Relaxed structures: TiN(001) on Al-ended Ti2AlN(0001) (211 MAX structure)

The metal film is strained to fit the substrate, and the learned potential PET-MAD placed it. DFT then relaxed the substrate's upper half and the film's two nearest planes, with the rest of the film rigid.

The substrate's slab alone (24 Al, 24 N and 48 Ti atoms), relaxed in r2SCAN+rVV10:
96
Lattice="-4.4564 7.7187 0 -10.3983 -2.5729 0 0 0 31.183" pbc="T T F"
Ti -10.4 -0.856 5.5
Ti -7.429 -0.856 5.5
Ti -4.458 -0.856 5.5
Ti -11.886 1.717 5.5
Ti -8.915 1.717 5.5
Ti -5.944 1.717 5.5
Ti -2.973 1.717 5.5
Ti -13.371 4.29 5.5
Ti -10.4 4.29 5.5
Ti -7.429 4.29 5.5
Ti -4.458 4.29 5.5
Ti -5.944 6.863 5.5
N -8.915 0.002 6.629
N -5.944 0.002 6.629
N -2.973 0.002 6.629
N -0.002 0.002 6.629
N -10.4 2.575 6.629
N -7.429 2.575 6.629
N -4.459 2.575 6.629
N -1.488 2.575 6.629
N -11.886 5.148 6.629
N -8.915 5.148 6.629
N -5.944 5.148 6.629
N -2.973 5.148 6.629
Ti -8.915 -1.714 7.791
Ti -10.4 0.859 7.791
Ti -7.429 0.859 7.791
Ti -4.458 0.859 7.791
Ti -1.487 0.859 7.791
Ti -11.886 3.432 7.791
Ti -8.915 3.432 7.791
Ti -5.944 3.432 7.791
Ti -2.973 3.432 7.791
Ti -10.4 6.005 7.791
Ti -7.429 6.005 7.791
Ti -4.458 6.005 7.791
Al -10.398 -0.858 10.035
Al -7.427 -0.858 10.035
Al -4.456 -0.858 10.035
Al -11.884 1.715 10.035
Al -8.913 1.715 10.035
Al -5.942 1.715 10.035
Al -2.971 1.715 10.035
Al -13.369 4.288 10.035
Al -10.398 4.288 10.035
Al -7.427 4.288 10.035
Al -4.456 4.288 10.035
Al -5.942 6.861 10.035
Ti -8.913 -1.715 12.27
Ti -10.398 0.858 12.27
Ti -7.427 0.858 12.27
Ti -4.456 0.858 12.27
Ti -1.486 0.858 12.27
Ti -11.884 3.43 12.27
Ti -8.913 3.43 12.27
Ti -5.942 3.43 12.27
Ti -2.971 3.43 12.27
Ti -10.398 6.003 12.27
Ti -7.427 6.003 12.27
Ti -4.456 6.003 12.27
N -8.913 0 13.432
N -5.942 0 13.432
N -2.971 0 13.432
N 0 0 13.432
N -10.398 2.573 13.432
N -7.427 2.573 13.432
N -4.456 2.573 13.432
N -1.485 2.573 13.432
N -11.884 5.146 13.432
N -8.913 5.146 13.432
N -5.942 5.146 13.432
N -2.971 5.146 13.432
Ti -10.398 -0.858 14.613
Ti -7.427 -0.858 14.613
Ti -4.456 -0.858 14.613
Ti -11.884 1.715 14.613
Ti -8.913 1.715 14.613
Ti -5.942 1.715 14.613
Ti -2.971 1.715 14.613
Ti -13.369 4.288 14.613
Ti -10.398 4.288 14.613
Ti -7.427 4.288 14.613
Ti -4.456 4.288 14.613
Ti -5.942 6.861 14.613
Al -8.913 -1.715 16.838
Al -10.398 0.858 16.838
Al -7.427 0.858 16.838
Al -4.456 0.858 16.838
Al -1.485 0.858 16.838
Al -11.884 3.431 16.838
Al -8.913 3.431 16.838
Al -5.942 3.431 16.838
Al -2.971 3.431 16.838
Al -10.398 6.003 16.838
Al -7.427 6.003 16.838
Al -4.456 6.003 16.838

The strained film alone (40 N and 40 Ti atoms), relaxed in r2SCAN+rVV10:
80
Lattice="-4.4564 7.7187 0 -10.3983 -2.5729 0 0 0 31.183" pbc="T T F"
N -7.991 -1.42 19.108
N -10.962 -0.391 19.108
N -4.277 0.381 19.108
N -7.248 1.41 19.108
N -10.219 2.439 19.108
N -3.535 3.211 19.108
N -13.19 3.468 19.108
N -6.506 4.24 19.108
N -9.476 5.27 19.108
N -5.763 7.071 19.108
Ti -9.848 -2.321 19.256
Ti -6.134 -0.52 19.256
Ti -9.105 0.509 19.256
Ti -2.421 1.281 19.256
Ti -12.076 1.539 19.256
Ti -5.391 2.31 19.256
Ti -8.362 3.34 19.256
Ti -11.333 4.369 19.256
Ti -4.649 5.141 19.256
Ti -7.62 6.17 19.256
N -9.848 -2.321 21.23
N -6.134 -0.52 21.23
N -9.105 0.509 21.23
N -2.42 1.281 21.23
N -12.076 1.538 21.23
N -5.391 2.31 21.23
N -8.362 3.339 21.23
N -11.333 4.369 21.23
N -4.649 5.141 21.23
N -7.619 6.17 21.23
Ti -7.991 -1.42 21.255
Ti -10.962 -0.391 21.255
Ti -4.277 0.381 21.255
Ti -7.248 1.41 21.255
Ti -10.219 2.439 21.255
Ti -3.535 3.211 21.255
Ti -13.19 3.468 21.255
Ti -6.505 4.24 21.255
Ti -9.476 5.269 21.255
Ti -5.763 7.071 21.255
Ti -9.848 -2.321 23.349
N -7.991 -1.42 23.349
Ti -6.135 -0.52 23.349
N -10.962 -0.391 23.349
N -4.278 0.381 23.349
Ti -9.106 0.51 23.349
Ti -2.421 1.281 23.349
N -7.249 1.41 23.349
Ti -12.076 1.539 23.349
Ti -5.392 2.311 23.349
N -10.22 2.439 23.349
N -3.535 3.211 23.349
Ti -8.363 3.34 23.349
N -13.191 3.468 23.349
N -6.506 4.24 23.349
Ti -11.334 4.369 23.349
Ti -4.649 5.141 23.349
N -9.477 5.269 23.349
Ti -7.62 6.17 23.349
N -5.763 7.071 23.349
N -9.848 -2.321 25.461
Ti -7.991 -1.42 25.461
N -6.135 -0.52 25.461
Ti -10.962 -0.391 25.461
Ti -4.278 0.381 25.461
N -9.106 0.51 25.461
N -2.421 1.281 25.461
Ti -7.249 1.41 25.461
N -12.076 1.539 25.461
N -5.392 2.311 25.461
Ti -10.22 2.439 25.461
Ti -3.535 3.211 25.461
N -8.363 3.34 25.461
Ti -13.191 3.468 25.461
Ti -6.506 4.24 25.461
N -11.334 4.369 25.461
N -4.649 5.141 25.461
Ti -9.477 5.269 25.461
N -7.62 6.17 25.461
Ti -5.763 7.07 25.461
